Relaxed structures: Pnma Sr2Sn(100) on F-43m SiGe(110)

2 cells of Sr2Sn(100) on 5 of SiGe(110), with [010] along [001]; the film is strained by +3.4% and −3.0% in the plane and −0.3% along its normal. The learned potential PET-MAD placed the film on the substrate, for up to three pairs of terminations. DFT then relaxed up to 6 Å on each side of the interface, with the rest of the substrate held and the rest of the film rigid, and the same atoms of each slab alone.

The interface (60 Ge, 10 H, 60 Si, 24 Sn and 48 Sr atoms), relaxed in r2SCAN+rVV10:
202
Lattice="0 5.5305 0 -19.5533 0 0 0 0 61.44" pbc="T T F"
H -17.591 3.64 6.747
H -13.681 3.64 6.747
H -9.77 3.64 6.747
H -5.86 3.64 6.747
H -1.949 3.64 6.747
H -19.54 0.519 6.777
H -15.629 0.519 6.777
H -11.718 0.519 6.777
H -7.808 0.519 6.777
H -3.897 0.519 6.777
Si -19.546 1.399 7.985
Si -15.635 1.399 7.985
Si -11.725 1.399 7.985
Si -7.814 1.399 7.985
Si -3.903 1.399 7.985
Ge -17.59 2.748 8
Ge -13.68 2.748 8
Ge -9.769 2.748 8
Ge -5.858 2.748 8
Ge -1.948 2.748 8
Ge -19.546 0.002 9.92
Ge -15.635 0.002 9.92
Ge -11.725 0.002 9.92
Ge -7.814 0.002 9.92
Ge -3.903 0.002 9.92
Si -17.592 4.153 9.919
Si -13.681 4.153 9.919
Si -9.771 4.153 9.919
Si -5.86 4.153 9.919
Si -1.95 4.153 9.919
Si -19.551 1.384 11.872
Si -15.64 1.384 11.872
Si -11.729 1.384 11.872
Si -7.819 1.384 11.872
Si -3.908 1.384 11.872
Ge -17.594 2.767 11.874
Ge -13.683 2.767 11.874
Ge -9.773 2.767 11.874
Ge -5.862 2.767 11.874
Ge -1.952 2.767 11.874
Ge -15.643 0 13.828
Ge -11.732 0 13.828
Ge -7.821 0 13.828
Ge -3.911 0 13.828
Ge 0 0 13.828
Si -17.598 4.148 13.828
Si -13.687 4.148 13.828
Si -9.777 4.148 13.828
Si -5.866 4.148 13.828
Si -1.955 4.148 13.828
Si -15.643 1.383 15.784
Si -11.732 1.383 15.784
Si -7.821 1.383 15.784
Si -3.911 1.383 15.784
Si 0 1.383 15.784
Ge -17.598 2.765 15.784
Ge -13.687 2.765 15.784
Ge -9.777 2.765 15.784
Ge -5.866 2.765 15.784
Ge -1.955 2.765 15.784
Ge -15.643 0 17.739
Ge -11.732 0 17.739
Ge -7.821 0 17.739
Ge -3.911 0 17.739
Ge 0 0 17.739
Si -17.598 4.148 17.739
Si -13.687 4.148 17.739
Si -9.777 4.148 17.739
Si -5.866 4.148 17.739
Si -1.955 4.148 17.739
Si -15.643 1.383 19.694
Si -11.732 1.383 19.694
Si -7.821 1.383 19.694
Si -3.911 1.383 19.694
Si 0 1.383 19.694
Ge -17.598 2.765 19.694
Ge -13.687 2.765 19.694
Ge -9.777 2.765 19.694
Ge -5.866 2.765 19.694
Ge -1.955 2.765 19.694
Ge -15.643 0 21.65
Ge -11.732 0 21.65
Ge -7.821 0 21.65
Ge -3.911 0 21.65
Ge 0 0 21.65
Si -17.598 4.148 21.65
Si -13.687 4.148 21.65
Si -9.777 4.148 21.65
Si -5.866 4.148 21.65
Si -1.955 4.148 21.65
Si -15.643 1.383 23.605
Si -11.732 1.383 23.605
Si -7.821 1.383 23.605
Si -3.911 1.383 23.605
Si 0 1.383 23.605
Ge -17.598 2.765 23.605
Ge -13.687 2.765 23.605
Ge -9.777 2.765 23.605
Ge -5.866 2.765 23.605
Ge -1.955 2.765 23.605
Si -9.796 4.123 25.534
Si -13.691 4.189 25.49
Ge -11.726 5.515 25.514
Ge -19.547 0.006 25.611
Ge -7.857 0.012 25.587
Ge -15.641 0.064 25.605
Si -5.899 4.143 25.604
Si -1.953 4.117 25.574
Si -17.587 4.173 25.601
Ge -3.925 5.503 25.559
Ge -13.552 2.816 27.404
Si -3.979 1.304 27.547
Ge -1.958 2.687 27.507
Ge -9.917 2.758 27.49
Si -19.499 1.37 27.621
Si -7.894 1.372 27.585
Si -15.629 1.496 27.567
Ge -5.926 2.727 27.571
Ge -17.598 2.853 27.622
Si -11.713 0.995 27.696
Si -13.371 4.866 28.842
Si -10.153 4.853 28.828
Si -1.888 4.276 29.275
Ge -4.018 5.435 29.518
Ge -15.583 0.147 29.566
Ge -7.945 0.059 29.64
Si -6.123 4.06 29.602
Ge -19.507 0.07 29.713
Si -17.378 4.133 29.718
Sr -13.594 2.184 30.322
Sr -9.378 2.492 30.647
Sr -3.655 2.584 30.739
Ge -11.754 4.565 30.68
Sr -0.117 2.859 31.446
Sn -16.581 2.977 32.16
Sn -6.605 3.005 32.238
Sn -1.753 0.154 32.54
Sr -5.011 0.159 32.606
Sn -11.545 0.753 32.586
Sr -14.824 0.163 32.722
Sr -8.587 0.177 33.845
Sr -18.374 0.208 34.044
Sr -12.218 3.295 34.295
Sr -2.595 2.975 34.508
Sr -16.087 3.016 35.443
Sr -6.332 3.019 35.472
Sn -14.361 0.264 36.214
Sn -4.584 0.264 36.214
Sn -19.247 3.033 36.261
Sn -9.471 3.033 36.261
Sr -11.185 0.267 37.006
Sr -1.409 0.267 37.006
Sr -17.14 0.249 38.17
Sr -7.363 0.249 38.17
Sr -13.528 3.043 38.489
Sr -3.752 3.043 38.489
Sr -19.482 3.027 39.65
Sr -9.705 3.027 39.65
Sn -11.418 0.265 40.391
Sn -1.641 0.265 40.391
Sn -16.306 3.025 40.447
Sn -6.529 3.025 40.447
Sr -14.594 0.259 41.186
Sr -4.817 0.259 41.186
Sr -18.417 0.276 42.347
Sr -8.64 0.276 42.347
Sr -12.253 3.015 42.666
Sr -2.477 3.015 42.666
Sr -16.072 3.031 43.831
Sr -6.295 3.031 43.831
Sn -14.361 0.264 44.575
Sn -4.584 0.264 44.575
Sn -19.247 3.033 44.622
Sn -9.471 3.033 44.622
Sr -11.185 0.267 45.367
Sr -1.409 0.267 45.367
Sr -17.14 0.249 46.532
Sr -7.363 0.249 46.532
Sr -13.528 3.043 46.85
Sr -3.752 3.043 46.85
Sr -19.482 3.027 48.011
Sr -9.705 3.027 48.011
Sn -11.418 0.265 48.752
Sn -1.641 0.265 48.752
Sn -16.306 3.025 48.808
Sn -6.529 3.025 48.808
Sr -14.594 0.259 49.547
Sr -4.817 0.259 49.547
Sr -18.433 0.256 50.754
Sr -8.656 0.256 50.754
Sr -12.214 3.023 51.17
Sr -2.437 3.023 51.17
Sr -15.962 3.019 52.185
Sr -6.186 3.019 52.185
Sn -14.375 0.254 52.833
Sn -4.599 0.254 52.833
Sn -19.165 3.018 53.383
Sn -9.389 3.018 53.383
Sr -11.45 0.253 54.093
Sr -1.673 0.253 54.093
Sr -17.216 0.259 54.629
Sr -7.439 0.259 54.629

The strained slab of Pnma Sr2Sn(100) alone (24 Sn and 48 Sr atoms), relaxed in r2SCAN+rVV10:
72
Lattice="0 5.5305 0 -19.5533 0 0 0 0 38.4" pbc="T T F"
Sr -13.472 2.997 7.114
Sr -3.695 2.996 7.113
Sr -19.268 2.994 7.634
Sr -9.492 2.995 7.636
Sn -11.548 0.231 8.343
Sn -1.771 0.23 8.341
Sn -16.319 2.996 8.904
Sn -6.541 2.996 8.904
Sr -14.739 0.231 9.528
Sr -4.962 0.23 9.528
Sr -18.494 0.228 10.516
Sr -8.716 0.229 10.516
Sr -12.281 2.996 10.951
Sr -2.504 2.995 10.95
Sr -16.133 2.994 12.2
Sr -6.356 2.994 12.2
Sn -14.408 0.231 12.897
Sn -4.632 0.231 12.897
Sn -19.295 3 12.944
Sn -9.518 3 12.944
Sr -11.233 0.234 13.689
Sr -1.456 0.234 13.689
Sr -17.188 0.216 14.854
Sr -7.411 0.216 14.854
Sr -13.576 3.01 15.173
Sr -3.8 3.01 15.173
Sr -19.529 2.994 16.334
Sr -9.753 2.994 16.334
Sn -11.466 0.232 17.074
Sn -1.689 0.232 17.074
Sn -16.354 2.992 17.131
Sn -6.577 2.992 17.131
Sr -14.642 0.225 17.869
Sr -4.865 0.225 17.869
Sr -18.464 0.243 19.031
Sr -8.688 0.243 19.031
Sr -12.301 2.982 19.35
Sr -2.524 2.982 19.35
Sr -16.12 2.998 20.515
Sr -6.343 2.998 20.515
Sn -14.408 0.231 21.258
Sn -4.632 0.231 21.258
Sn -19.295 3 21.305
Sn -9.518 3 21.305
Sr -11.233 0.234 22.05
Sr -1.456 0.234 22.05
Sr -17.188 0.216 23.215
Sr -7.411 0.216 23.215
Sr -13.576 3.01 23.534
Sr -3.8 3.01 23.534
Sr -19.529 2.994 24.695
Sr -9.753 2.994 24.695
Sn -11.466 0.232 25.435
Sn -1.689 0.232 25.435
Sn -16.354 2.992 25.492
Sn -6.577 2.992 25.492
Sr -14.642 0.225 26.23
Sr -4.865 0.225 26.23
Sr -18.481 0.223 27.438
Sr -8.704 0.223 27.438
Sr -12.261 2.99 27.854
Sr -2.485 2.99 27.854
Sr -16.01 2.986 28.869
Sr -6.234 2.986 28.869
Sn -14.423 0.221 29.517
Sn -4.646 0.221 29.517
Sn -19.213 2.985 30.066
Sn -9.437 2.985 30.066
Sr -11.497 0.22 30.776
Sr -1.721 0.22 30.776
Sr -17.264 0.226 31.312
Sr -7.487 0.226 31.312
